Relaxed surfaces of SnNTi3 (Pm-3m)

Miller indices refer to the conventional cell with roughly a = 4.2 Å. A slab's termination, or an adsorbate's site, needn't be the most stable one. Unless it was free, the lattice is the bulk crystal's, which may come from another functional.

A (100) slab (3 N, 3 Sn and 9 Ti atoms, net moment 4.9 μB), relaxed in r2SCAN with the first 5 atoms held:
15
Lattice="4.2062 0 0 0 4.2062 0 0 0 25.2155" pbc="T T F"
Sn 0 0 11.556
Ti 2.103 2.103 11.556
Ti 2.103 0 13.659
Ti 0 2.103 13.659
N 2.103 2.103 13.659
Sn 0 0 7.347
Ti 2.103 2.103 7.527
Ti 2.103 0 9.501
Ti 0 2.103 9.501
N 2.103 2.103 9.469
Sn 0 0 15.733
Ti 2.103 2.103 15.729
Ti 2.103 0 17.643
Ti 0 2.103 17.643
N 2.103 2.103 17.948

A (111) slab (5 N, 5 Sn and 15 Ti atoms, net moment 11.3 μB), relaxed in r2SCAN with the first 10 atoms held:
25
Lattice="5.9484 0 0 2.9742 5.1515 0 0 0 25.628" pbc="T T F"
Sn 0 0 10.993
Ti 2.974 0 10.993
Ti 1.487 2.576 10.993
Ti 4.461 2.576 10.993
N 2.974 1.717 12.207
Ti 1.487 0.859 13.421
Ti 4.461 0.859 13.421
Ti 2.974 3.434 13.421
Sn 5.948 3.434 13.421
N 0 0 14.635
N 0 0 7.851
Sn 2.974 1.717 8.405
Ti 5.948 1.758 8.565
Ti 4.496 4.273 8.565
Ti 7.401 4.273 8.565
N 5.948 3.434 9.77
Ti 5.948 1.706 15.818
Ti 4.452 4.298 15.818
Ti 7.445 4.298 15.818
Sn 2.974 1.717 15.908
N 5.948 3.434 17.003
Ti 4.508 2.603 18.219
Ti 7.389 2.603 18.219
Ti 5.948 5.098 18.219
Sn 0 0 18.457

A (311) slab (9 N, 9 Sn and 27 Ti atoms, net moment 16.9 μB), relaxed in r2SCAN with the first 20 atoms held:
45
Lattice="5.9484 0 0 2.9742 9.8644 0 0 0 26.748" pbc="T T F"
Ti 2.974 1.794 11.155
Sn 5.948 1.794 11.155
Ti 4.461 6.726 11.155
Ti 7.436 6.726 11.155
N 5.948 5.381 11.789
Ti 1.487 4.035 12.423
Ti 4.461 4.035 12.423
Ti 2.974 8.968 12.423
Sn 5.948 8.968 12.423
N 2.974 2.69 13.057
Ti 1.487 1.345 13.691
Ti 4.461 1.345 13.691
Sn 2.974 6.277 13.691
Ti 5.948 6.277 13.691
N 0 0 14.325
Ti 2.974 3.587 14.959
Sn 5.948 3.587 14.959
Ti 4.461 8.519 14.959
Ti 7.436 8.519 14.959
N 5.948 7.174 15.593
Sn 5.948 0.259 7.346
Ti 5.948 9.824 7.63
Sn 5.948 7.238 8.583
Ti 2.974 7.517 8.667
Ti 1.477 2.307 8.783
Ti 4.471 2.307 8.783
N 2.974 0.937 9.279
Sn 2.974 4.581 9.72
Ti 5.948 4.655 9.876
Ti 4.459 9.479 10.017
Ti 7.438 9.479 10.017
N 2.974 8.074 10.523
Sn 2.974 0.918 16.142
Ti 5.948 0.913 16.131
Ti 4.43 5.793 16.249
Ti 7.467 5.793 16.249
N 2.974 4.489 16.972
Ti 1.487 3.093 17.297
Ti 4.461 3.093 17.297
Sn 2.974 7.971 17.548
Ti 5.948 7.96 17.497
N 5.948 1.914 18.124
Ti 1.402 0.377 18.445
Ti 4.546 0.377 18.445
N 5.948 9.325 18.961

A (311) slab (9 N, 9 Sn and 27 Ti atoms, net moment 13.5 μB), relaxed in r2SCAN with the first 20 atoms held:
45
Lattice="5.9484 0 0 2.9742 9.8644 0 0 0 25.4798" pbc="T T F"
Ti 1.487 1.345 10.521
Ti 4.461 1.345 10.521
Sn 2.974 6.277 10.521
Ti 5.948 6.277 10.521
N 0 0 11.155
Ti 2.974 3.587 11.789
Sn 5.948 3.587 11.789
Ti 4.461 8.519 11.789
Ti 7.436 8.519 11.789
N 5.948 7.174 12.423
Sn 2.974 0.897 13.057
Ti 5.948 0.897 13.057
Ti 4.461 5.829 13.057
Ti 7.436 5.829 13.057
N 2.974 4.484 13.691
Ti 1.487 3.139 14.325
Ti 4.461 3.139 14.325
Sn 2.974 8.071 14.325
Ti 5.948 8.071 14.325
N 5.948 1.794 14.959
N 2.974 7.792 7.712
Sn 5.948 1.937 7.907
Ti 2.974 1.777 8.215
Ti 4.526 6.834 8.205
Ti 7.371 6.834 8.205
N 5.948 5.362 8.537
Ti 2.974 9.18 9.136
Ti 1.434 4.081 9.248
Ti 4.514 4.081 9.248
Sn 5.948 9.01 9.255
N 2.974 2.758 9.883
Ti 1.485 0.419 15.536
Ti 4.463 0.419 15.536
Ti 2.974 5.424 15.516
Sn 5.948 5.365 15.557
N 5.948 8.92 16.232
Ti 4.424 7.575 16.848
Ti 7.473 7.575 16.848
Ti 5.948 2.442 16.893
Sn 2.974 2.623 16.918
N 2.974 6.27 17.529
Ti 1.541 4.892 17.811
Ti 4.407 4.892 17.811
Ti 5.948 9.816 17.927
Sn 2.974 9.728 18.184

A (211) slab (6 N, 6 Sn and 18 Ti atoms, net moment 10.7 μB), relaxed in r2SCAN with the first 10 atoms held:
30
Lattice="5.9484 0 0 0 7.2853 0 0 0 24.1444" pbc="T T F"
Ti 1.487 2.428 10.784
Ti 4.461 2.428 10.784
N 0 1.214 11.643
Sn 0 4.857 11.643
Ti 2.974 4.857 11.643
Ti 1.487 0 12.502
Ti 4.461 0 12.502
Ti 0 2.428 13.36
Sn 2.974 2.428 13.36
N 2.974 6.071 13.36
Ti 1.424 0.086 7.647
Ti 4.525 0.086 7.647
Sn 0 2.508 8.038
Ti 2.974 2.559 8.241
N 0 6.057 8.179
Ti 1.454 4.854 9.051
Ti 4.494 4.854 9.051
N 2.974 3.67 9.917
Sn 2.974 0.022 9.951
Ti 0 7.263 10.007
Ti 1.489 4.817 14.124
Ti 4.46 4.817 14.124
N 0 3.608 15.052
Sn 0 7.227 15.084
Ti 2.974 7.043 15.215
Ti 1.472 2.333 15.883
Ti 4.476 2.333 15.883
N 2.974 1.278 16.356
Ti 0 4.799 16.541
Sn 2.974 4.664 16.851

A (211) slab (12 N, 12 Sn and 36 Ti atoms, net moment 20.1 μB), relaxed in r2SCAN with the first 24 atoms held:
60
Lattice="5.9484 0 0 0 14.5706 0 0 0 25.003" pbc="T T F"
Ti 1.487 2.428 10.784
Ti 4.461 2.428 10.784
Ti 1.487 9.714 10.784
Ti 4.461 9.714 10.784
N 0 1.214 11.643
Sn 0 4.857 11.643
Ti 2.974 4.857 11.643
N 0 8.5 11.643
Sn 0 12.142 11.643
Ti 2.974 12.142 11.643
Ti 1.487 0 12.502
Ti 4.461 0 12.502
Ti 1.487 7.285 12.502
Ti 4.461 7.285 12.502
Ti 0 2.428 13.36
Sn 2.974 2.428 13.36
N 2.974 6.071 13.36
Ti 0 9.714 13.36
Sn 2.974 9.714 13.36
N 2.974 13.356 13.36
Ti 1.487 4.857 14.219
Ti 4.461 4.857 14.219
Ti 1.487 12.142 14.219
Ti 4.461 12.142 14.219
Ti 1.42 0.095 7.637
Ti 4.529 0.095 7.637
Sn 0 2.529 8.039
Sn 0 9.852 8.121
Ti 2.974 2.574 8.221
N 0 13.352 8.173
Ti 2.974 9.757 8.427
N 0 5.96 8.638
Ti 1.5 4.876 9.101
Ti 4.448 4.876 9.101
Ti 1.453 12.193 9.073
Ti 4.495 12.193 9.073
Ti 0 7.456 9.791
N 2.974 3.642 9.927
Sn 2.974 7.3 9.891
N 2.974 10.98 9.922
Sn 2.974 0.033 9.961
Ti 0 14.547 10.006
Sn 0 7.252 15.042
Ti 2.974 7.309 14.997
N 0 3.643 15.076
N 0 10.876 15.081
Sn 0 14.556 15.112
Ti 2.974 14.399 15.212
Ti 1.474 2.41 15.902
Ti 4.474 2.41 15.902
Ti 1.521 9.663 15.93
Ti 4.427 9.663 15.93
N 2.974 1.325 16.365
Ti 0 12.099 16.576
Ti 0 4.712 16.782
N 2.974 8.504 16.83
Sn 2.974 12.004 16.882
Sn 2.974 4.756 16.964
Ti 1.555 7.19 17.366
Ti 4.394 7.19 17.366

A (110) slab (4 N, 4 Sn and 12 Ti atoms, net moment 4.1 μB), relaxed in r2SCAN with the first 8 atoms held:
20
Lattice="4.2062 0 0 0 5.9484 0 0 0 26.5969" pbc="T T F"
Sn 0 0 11.811
Ti 0 2.974 11.811
N 2.103 2.974 11.811
Ti 2.103 1.487 13.298
Ti 2.103 4.461 13.298
Ti 0 0 14.786
N 2.103 0 14.786
Sn 0 2.974 14.786
Ti 2.103 1.316 7.76
Sn 0 2.798 8.807
N 2.103 5.777 8.885
Ti 0 5.69 8.973
Ti 2.103 4.258 10.199
Ti 2.103 1.353 10.449
Ti 2.103 4.327 16.148
Ti 2.103 1.284 16.398
Ti 0 2.715 17.623
N 2.103 2.803 17.712
Sn 0 5.772 17.79
Ti 2.103 4.29 18.836

A (111) slab (10 N, 10 Sn and 30 Ti atoms, net moment 25.5 μB), relaxed in r2SCAN with the first 12 atoms held:
50
Lattice="5.9484 0 0 0 10.303 0 0 0 26.8422" pbc="T T F"
N 0 3.434 12.207
N 2.974 8.586 12.207
Ti 0 1.717 13.421
Sn 2.974 1.717 13.421
Ti 1.487 4.293 13.421
Ti 4.461 4.293 13.421
Sn 0 6.869 13.421
Ti 2.974 6.869 13.421
Ti 1.487 9.444 13.421
Ti 4.461 9.444 13.421
N 0 0 14.635
N 2.974 5.152 14.635
N 0 10.287 7.842
Sn 0 3.469 8.394
Sn 2.974 8.517 8.425
Ti 1.521 0.845 8.59
Ti 4.427 0.845 8.59
Ti 2.974 3.347 8.598
Ti 1.422 6.025 8.628
Ti 4.527 6.025 8.628
Ti 0 8.516 8.565
N 2.974 1.71 9.812
N 0 6.854 9.84
Sn 2.974 5.149 10.939
Sn 0 0.005 11.016
Ti 2.974 0 11.031
Ti 1.478 2.584 11.008
Ti 4.471 2.584 11.008
Ti 0 5.144 11.046
Ti 1.493 7.751 11.006
Ti 4.455 7.751 11.006
Ti 1.478 0.85 15.834
Ti 4.471 0.85 15.834
Sn 0 3.429 15.827
Ti 2.974 3.434 15.812
Ti 1.493 5.986 15.836
Ti 4.455 5.986 15.836
Ti 0 8.594 15.796
Sn 2.974 8.589 15.903
N 2.974 1.724 17.03
N 0 6.884 17.002
Ti 2.974 0.088 18.244
Ti 1.422 7.712 18.214
Ti 4.527 7.712 18.214
Ti 1.521 2.589 18.252
Ti 4.427 2.589 18.252
Ti 0 5.222 18.277
Sn 2.974 5.22 18.417
Sn 0 10.268 18.449
N 0 3.45 19.001

A (310) slab (8 N, 8 Sn and 24 Ti atoms, net moment 16.8 μB), relaxed in r2SCAN with the first 15 atoms held:
40
Lattice="4.2062 0 0 0 13.3011 0 0 0 24.6758" pbc="T T F"
Sn 0 1.33 10.675
Ti 0 7.981 10.675
N 2.103 7.981 10.675
Ti 2.103 5.986 11.34
Ti 2.103 12.636 11.34
Ti 0 3.99 12.005
N 2.103 3.99 12.005
Sn 0 10.641 12.005
Ti 2.103 1.995 12.67
Ti 2.103 8.646 12.67
Ti 0 0 13.336
N 2.103 0 13.336
Sn 0 6.651 13.336
Ti 2.103 4.655 14.001
Ti 2.103 11.306 14.001
Ti 2.103 4.441 7.533
Ti 2.103 11.179 7.651
N 2.103 2.53 7.966
Sn 0 9.332 7.993
Ti 0 2.635 8.146
Ti 2.103 0.667 8.722
Ti 2.103 7.431 8.746
Sn 0 5.362 9.237
N 2.103 11.994 9.362
Ti 0 11.971 9.479
Ti 2.103 3.356 10.05
Ti 2.103 10.007 10.114
Sn 0 2.706 14.644
Ti 0 9.293 14.621
N 2.103 9.282 14.648
Ti 2.103 0.568 15.332
Ti 2.103 7.288 15.416
N 2.103 5.351 16.049
Sn 0 11.936 16.041
Ti 0 5.454 16.058
Ti 2.103 3.397 16.484
Ti 2.103 9.879 16.524
Ti 0 1.262 17.103
N 2.103 1.549 17.152
Sn 0 8.046 17.321

A (221) slab (8 N, 8 Sn and 24 Ti atoms, net moment 16.6 μB), relaxed in r2SCAN with the first 15 atoms held:
40
Lattice="5.9484 0 0 2.9742 8.9227 0 0 0 25.2155" pbc="T T F"
Ti 2.974 1.983 10.855
Sn 5.948 1.983 10.855
N 2.974 3.966 11.556
Ti 4.461 8.427 11.556
Ti 7.436 8.427 11.556
Ti 2.974 5.948 12.257
Sn 5.948 5.948 12.257
Ti 1.487 3.47 12.958
Ti 4.461 3.47 12.958
N 2.974 7.931 12.958
Sn 2.974 0.991 13.659
Ti 5.948 0.991 13.659
N 5.948 2.974 14.36
Ti 4.461 7.436 14.36
Ti 7.436 7.436 14.36
Ti 4.527 5.367 7.543
Ti 7.37 5.367 7.543
N 5.948 1.057 7.771
Sn 2.974 2.948 7.875
Ti 5.948 2.951 8.092
Ti 1.531 0.443 8.71
Ti 4.417 0.443 8.71
N 5.948 4.925 8.852
Sn 2.974 6.91 9.4
Ti 5.948 6.92 9.573
N 2.974 0.003 10.122
Ti 1.508 4.414 10.184
Ti 4.44 4.414 10.184
Ti 5.948 4.95 15.017
Sn 2.974 4.944 15.132
N 5.948 6.988 15.723
Ti 1.422 2.452 15.79
Ti 4.526 2.452 15.79
Ti 2.974 0.077 16.477
Sn 2.974 8.893 16.609
N 2.974 1.964 17.047
Ti 4.531 6.471 17.054
Ti 7.366 6.471 17.054
Ti 2.974 3.703 17.774
Sn 5.948 4.073 17.899
